Relaxed surfaces of Ba4Nb12O19 (I4/mmm)

Miller indices refer to the conventional cell with roughly a = 4.2 Å, c = 54.5 Å. A slab's termination, or an adsorbate's site, needn't be the most stable one. Unless it was free, the lattice is the bulk crystal's, which may come from another functional.

A (001) slab (Ba4Nb12O19), relaxed in r2SCAN:
35
Lattice="4.1904 0 0 0 4.1904 0 0 0 40.497" pbc="T T F"
O 0 0 7.938
Ba 2.095 2.095 8.071
O 2.095 0 9.905
O 0 2.095 9.905
Nb 0 0 9.983
Nb 2.095 0 12.037
Nb 0 2.095 12.037
O 2.095 2.095 12.022
Nb 0 0 14.055
O 2.095 0 14.143
O 0 2.095 14.143
O 0 0 16.139
Ba 2.095 2.095 16.145
O 2.095 0 18.136
O 0 2.095 18.136
Nb 0 0 18.224
Nb 2.095 0 20.249
Nb 0 2.095 20.249
O 2.095 2.095 20.249
Nb 0 0 22.273
O 2.095 0 22.361
O 0 2.095 22.361
O 0 0 24.358
Ba 2.095 2.095 24.352
Nb 0 0 26.442
O 2.095 0 26.354
O 0 2.095 26.354
Nb 2.095 0 28.46
Nb 0 2.095 28.46
O 2.095 2.095 28.475
Nb 0 0 30.514
O 2.095 0 30.592
O 0 2.095 30.592
Ba 2.095 2.095 32.426
O 0 0 32.559

A (001) slab with Ba2Nb12O17 beyond the crystal's formula (Ba6Nb24O36), relaxed in r2SCAN:
66
Lattice="4.1904 0 0 0 4.1904 0 0 0 63.6489" pbc="T T F"
O 2.095 0 7.95
O 0 2.095 7.95
Nb 0 0 8.051
Nb 2.095 0 10
Nb 0 2.095 10
O 2.095 2.095 10.064
Nb 0 0 12.063
O 2.095 0 12.14
O 0 2.095 12.14
O 0 0 14.138
Ba 2.095 2.095 14.124
O 2.095 0 16.129
O 0 2.095 16.129
Nb 0 0 16.216
Nb 2.095 0 18.24
Nb 0 2.095 18.24
O 2.095 2.095 18.241
Nb 0 0 20.266
O 2.095 0 20.353
O 0 2.095 20.353
O 0 0 22.346
Ba 2.095 2.095 22.347
O 2.095 0 24.342
O 0 2.095 24.342
Nb 0 0 24.43
Nb 2.095 0 26.452
Nb 0 2.095 26.452
O 2.095 2.095 26.455
Nb 0 0 28.491
O 2.095 0 28.568
O 0 2.095 28.568
Ba 2.095 2.095 30.447
O 0 0 30.583
O 2.095 2.095 33.066
Ba 0 0 33.202
O 2.095 0 35.081
O 0 2.095 35.081
Nb 2.095 2.095 35.158
O 0 0 37.194
Nb 2.095 0 37.197
Nb 0 2.095 37.197
Nb 2.095 2.095 39.219
O 2.095 0 39.307
O 0 2.095 39.307
Ba 0 0 41.302
O 2.095 2.095 41.303
O 2.095 0 43.295
O 0 2.095 43.295
Nb 2.095 2.095 43.383
O 0 0 45.408
Nb 2.095 0 45.408
Nb 0 2.095 45.408
Nb 2.095 2.095 47.433
O 2.095 0 47.52
O 0 2.095 47.52
Ba 0 0 49.525
O 2.095 2.095 49.511
O 2.095 0 51.508
O 0 2.095 51.508
Nb 2.095 2.095 51.586
O 0 0 53.585
Nb 2.095 0 53.648
Nb 0 2.095 53.648
Nb 2.095 2.095 55.598
O 2.095 0 55.699
O 0 2.095 55.699
